Relaxed structures: F-43m LiZnP(110) on Fm-3m ThO2(110)

3 cells of LiZnP(110) on 3 of ThO2(110), with [1-1-2] along [1-1-2]; the film is strained by −1.8% and −1.8% in the plane and +0.8% along its normal. The learned potential PET-MAD placed the film on the substrate, for up to three pairs of terminations. DFT then relaxed up to 6 Å on each side of the interface, with the rest of the substrate held and the rest of the film rigid, and the same atoms of each slab alone.

The interface (33 Li, 60 O, 33 P, 30 Th and 33 Zn atoms), relaxed in r2SCAN+rVV10:
189
Lattice="3.9524 5.5896 0 -7.9049 5.5896 0 0 0 56" pbc="T T F"
O 0 1.472 7.58
O -3.952 4.104 7.583
O 0 4.104 7.583
O -3.952 7.061 7.58
O 0 7.061 7.58
O -3.952 9.694 7.583
Th -1.971 2.789 7.686
Th -5.923 8.378 7.686
Th -1.971 8.378 7.686
Th -3.951 5.585 9.357
Th 0.002 5.585 9.357
Th -3.951 11.175 9.357
O -1.974 1.411 9.482
O -1.976 4.168 9.483
O 1.977 4.168 9.483
O -5.926 7 9.482
O -1.974 7 9.482
O -1.976 9.758 9.483
O -0.001 1.395 11.457
Th -1.974 2.793 11.476
O -3.953 4.188 11.455
O -0.001 4.188 11.455
O -3.954 6.985 11.457
O -0.001 6.985 11.457
Th -5.927 8.383 11.476
Th -1.974 8.383 11.476
O -3.953 9.777 11.455
Th 0 0 13.426
O -1.976 1.397 13.426
O -5.929 4.192 13.426
O -1.976 4.192 13.426
O 1.976 4.192 13.426
Th -3.952 5.59 13.426
Th 0 5.59 13.426
O -5.929 6.987 13.426
O -1.976 6.987 13.426
O 0 1.397 15.402
Th -1.976 2.795 15.402
Th 1.976 2.795 15.402
O -3.952 4.192 15.402
O 0 4.192 15.402
O -3.952 6.987 15.402
O 0 6.987 15.402
Th -1.976 8.384 15.402
O -3.952 9.782 15.402
Th 0 0 17.378
O -1.976 1.397 17.378
O -5.929 4.192 17.378
O -1.976 4.192 17.378
O 1.976 4.192 17.378
Th -3.952 5.59 17.378
Th 0 5.59 17.378
O -5.929 6.987 17.378
O -1.976 6.987 17.378
O 0 1.397 19.355
Th -1.976 2.795 19.355
Th 1.976 2.795 19.355
O -3.952 4.192 19.355
O 0 4.192 19.355
O -3.952 6.987 19.355
O 0 6.987 19.355
Th -1.976 8.384 19.355
O -3.952 9.782 19.355
O -2.004 4.213 21.342
O 2.009 4.198 21.316
Th -7.899 5.596 21.311
Th -3.959 5.584 21.326
Th 0.01 5.601 21.316
O -5.905 6.974 21.31
O 1.966 6.991 21.311
O -1.965 9.773 21.324
O -1.985 7.005 21.352
O -0.003 1.409 23.238
O 0.044 4.221 23.262
O -3.915 6.967 23.349
O -0.024 6.988 23.294
Th -5.929 8.377 23.302
Th -1.969 8.358 23.343
Th -1.965 2.835 23.355
O -4.063 4.213 23.4
O -3.852 9.809 23.354
O 1.986 4.205 25.13
O -1.914 4.403 25.065
O 1.996 6.921 25.086
Th -0.037 0.042 25.184
Th 0.066 5.616 25.18
O -6.035 6.998 25.166
Th -3.896 5.614 25.266
O -1.906 7.042 25.328
O -5.972 4.39 25.769
Li 1.984 2.835 26.431
Li -1.825 8.317 26.652
Li -5.544 4.976 27.787
P -3.336 3.587 27.893
P 1.968 5.41 27.945
P -4.408 7.258 27.981
Zn -1.631 2.075 28.324
Zn -2.739 5.743 28.485
Zn -4.269 9.514 28.485
P 0.084 2.648 29.933
Zn 0.761 4.953 29.98
P -1.164 6.373 30.037
Zn -5.851 6.868 29.971
Zn -0.555 8.714 29.951
P -2.569 10.114 30.02
Li -1.875 4.018 30.086
Li 3.336 5.945 30.064
Li -3.147 7.755 30.111
Zn -1.223 2.176 32.024
Li 1.347 3.092 32.02
P -3.227 3.57 32.041
Li -5.211 4.96 32.049
Zn -2.536 5.899 32.044
P -4.548 7.296 32.037
P 2.044 5.428 32.054
Li 0.072 6.827 32.065
Zn -3.9 9.632 32.078
P 0.073 2.639 34.07
Li -1.921 4.032 34.071
Zn 0.737 4.971 34.07
Li 3.349 5.895 34.071
P -1.245 6.365 34.07
Zn -5.851 6.834 34.07
Li -3.238 7.759 34.071
Zn -0.581 8.697 34.07
P -2.562 10.091 34.07
Zn -1.239 2.176 36.098
Li 1.373 3.101 36.099
P -3.221 3.57 36.098
Li -5.214 4.964 36.099
P 2.049 5.433 36.098
Zn -2.557 5.902 36.098
Li 0.056 6.827 36.099
P -4.538 7.297 36.098
Zn -3.874 9.629 36.098
P 0.073 2.639 38.126
Li -1.921 4.032 38.127
Zn 0.737 4.971 38.126
Li 3.349 5.895 38.127
P -1.245 6.365 38.126
Zn -5.851 6.834 38.126
Li -3.238 7.759 38.127
Zn -0.581 8.697 38.126
P -2.562 10.091 38.126
Zn -1.239 2.176 40.154
Li 1.373 3.101 40.155
P -3.221 3.57 40.154
Li -5.214 4.964 40.155
P 2.049 5.433 40.154
Zn -2.557 5.902 40.154
Li 0.056 6.827 40.155
P -4.538 7.297 40.154
Zn -3.874 9.629 40.154
P 0.073 2.639 42.182
Li -1.921 4.032 42.183
Zn 0.737 4.971 42.182
Li 3.349 5.895 42.183
P -1.245 6.365 42.182
Zn -5.851 6.834 42.182
Li -3.238 7.759 42.183
Zn -0.581 8.697 42.182
P -2.562 10.091 42.182
Zn -1.249 2.171 44.191
Li 1.366 3.097 44.201
P -3.227 3.568 44.187
Li -5.221 4.96 44.201
P 2.043 5.431 44.187
Zn -2.567 5.898 44.191
Li 0.049 6.824 44.201
P -4.545 7.294 44.187
Zn -3.884 9.624 44.191
Li -1.883 4.045 46.16
Li 3.386 5.908 46.16
Li -3.201 7.771 46.16
P 0.105 2.65 46.252
Zn 0.781 4.986 46.262
P -1.213 6.376 46.252
Zn -5.807 6.849 46.262
Zn -0.537 8.712 46.262
P -2.53 10.102 46.252
Zn -1.557 2.064 47.83
Zn -2.875 5.791 47.83
Zn -4.192 9.517 47.83
P -3.246 3.563 48.291
P 2.024 5.426 48.291
P -4.564 7.29 48.291
Li 1.293 3.073 48.48
Li -5.294 4.936 48.48
Li -0.024 6.8 48.48

The strained slab of F-43m LiZnP(110) alone (33 Li, 33 P and 33 Zn atoms), relaxed in r2SCAN+rVV10:
99
Lattice="3.9524 5.5896 0 -7.9049 5.5896 0 0 0 34.56" pbc="T T F"
Li 1.337 3.088 6.892
Li -5.25 4.952 6.892
Li 0.02 6.815 6.891
P -3.187 3.587 7.09
P 2.083 5.45 7.089
P -4.504 7.314 7.089
Zn -1.498 2.088 7.57
Zn -2.815 5.815 7.569
Zn -4.132 9.541 7.569
Zn -4.434 3.146 9.12
Zn 0.836 5.01 9.12
Zn -5.752 6.873 9.12
P 0.16 2.675 9.155
Li -1.831 4.067 9.228
Li 3.439 5.93 9.228
P -1.158 6.402 9.154
Li -3.148 7.793 9.228
P -2.475 10.128 9.155
Zn -1.186 2.198 11.211
Li 1.427 3.12 11.198
P -3.169 3.592 11.206
Li -5.16 4.983 11.198
P 2.101 5.456 11.206
Zn -2.504 5.924 11.211
Li 0.11 6.846 11.198
P -4.487 7.319 11.206
Zn -3.821 9.651 11.211
P 0.129 2.662 13.224
Li -1.865 4.056 13.224
Zn 0.793 4.994 13.224
Li 3.405 5.919 13.224
P -1.188 6.389 13.224
Zn -5.795 6.858 13.224
Li -3.182 7.782 13.224
Zn -0.525 8.721 13.224
P -2.506 10.115 13.224
Zn -1.183 2.2 15.252
Li 1.429 3.124 15.252
P -3.165 3.594 15.252
Li -5.158 4.987 15.252
P 2.105 5.457 15.252
Zn -2.501 5.926 15.252
Li 0.112 6.851 15.252
P -4.482 7.32 15.252
Zn -3.818 9.652 15.252
P 0.129 2.662 17.28
Li -1.865 4.056 17.28
Zn 0.793 4.994 17.28
Li 3.405 5.919 17.28
P -1.188 6.389 17.28
Zn -5.795 6.858 17.28
Li -3.182 7.782 17.28
Zn -0.525 8.721 17.28
P -2.506 10.115 17.28
Zn -1.183 2.2 19.308
Li 1.429 3.124 19.309
P -3.165 3.594 19.308
Li -5.158 4.987 19.309
P 2.105 5.457 19.308
Zn -2.501 5.926 19.308
Li 0.112 6.851 19.309
P -4.482 7.32 19.308
Zn -3.818 9.652 19.308
P 0.129 2.662 21.336
Li -1.865 4.056 21.337
Zn 0.793 4.994 21.336
Li 3.405 5.919 21.337
P -1.188 6.389 21.336
Zn -5.795 6.858 21.336
Li -3.182 7.782 21.337
Zn -0.525 8.721 21.336
P -2.506 10.115 21.336
Zn -1.193 2.195 23.345
P -3.171 3.592 23.341
P 2.099 5.455 23.341
Zn -2.511 5.921 23.345
P -4.489 7.318 23.341
Zn -3.828 9.648 23.345
Li 1.422 3.121 23.355
Li -5.165 4.984 23.355
Li 0.105 6.847 23.355
Li -1.827 4.068 25.314
Li 3.442 5.931 25.314
Li -3.145 7.795 25.314
P 0.161 2.673 25.406
Zn -4.433 3.146 25.416
Zn 0.837 5.01 25.416
P -1.157 6.4 25.406
Zn -5.751 6.873 25.416
P -2.474 10.126 25.406
Zn -1.501 2.088 26.984
Zn -2.819 5.814 26.984
Zn -4.136 9.541 26.984
P -3.19 3.587 27.445
P 2.08 5.45 27.445
P -4.508 7.313 27.445
Li 1.349 3.097 27.634
Li -5.238 4.96 27.634
Li 0.032 6.823 27.634
